Relaxed point defects in SbCu3Se4 (I-42m)

Each is one defect in a periodic cell, named by the atoms that it adds and removes. Nearby atoms may have rearranged, and its site needn't be the most stable one. Unless it was free, the lattice is the bulk crystal's, which may come from another functional.

One Sb vacancy (Cu18Sb5Se24), relaxed in r2SCAN+rVV10:
47
Lattice="2.8186 -8.4558 -5.6133 2.8186 8.4558 -5.6133 8.4558 -2.8186 5.6133" pbc="T T T"
Cu 5.526 -2.776 -8.491
Se 6.952 -1.334 -7.162
Se 4.328 1.326 -7.176
Se 4.311 -4.329 -7.116
Cu 5.543 -5.732 -5.559
Sb 8.424 -2.817 -5.593
Cu 5.64 0.004 -5.648
Se 12.733 -4.191 -4.252
Se 4.192 -7.083 -4.222
Se 6.897 -4.379 -4.107
Se 4.307 -1.291 -4.109
Se 9.984 -1.325 -4.12
Se 6.972 1.336 -4.137
Se 4.282 4.316 -4.115
Cu 5.593 -8.387 -2.896
Cu 2.902 -5.668 -2.9
Cu 11.342 -2.906 -2.892
Cu 8.446 -5.661 -2.796
Cu 5.614 -2.836 -2.804
Cu 8.487 0.011 -2.812
Cu 5.625 2.827 -2.8
Cu 2.745 -0.09 -2.721
Se 7.173 -7.22 -1.511
Se 4.051 -4.095 -1.495
Se 9.768 -4.115 -1.523
Se 7.136 -1.501 -1.51
Se 4.127 1.476 -1.49
Se 9.801 1.514 -1.489
Se 7.133 4.153 -1.478
Se 9.896 -9.908 -1.384
Se 1.348 -1.367 -1.356
Cu 8.554 -8.54 -0.067
Sb 5.645 -5.625 -0.058
Cu 2.707 -2.732 -0.058
Sb 11.27 -5.625 -0.006
Cu 8.443 -2.825 0.03
Sb 5.642 -0.003 0.032
Sb 11.264 -0.047 0
Cu 8.542 2.906 0.069
Se 9.767 -7.134 1.5
Se 7.111 -4.162 1.534
Se 4.116 -1.531 1.512
Se 7.194 1.535 1.494
Se 9.751 -1.502 1.562
Cu 8.554 -5.582 2.877
Cu 5.679 -2.737 2.878
Cu 8.353 -0.038 2.893
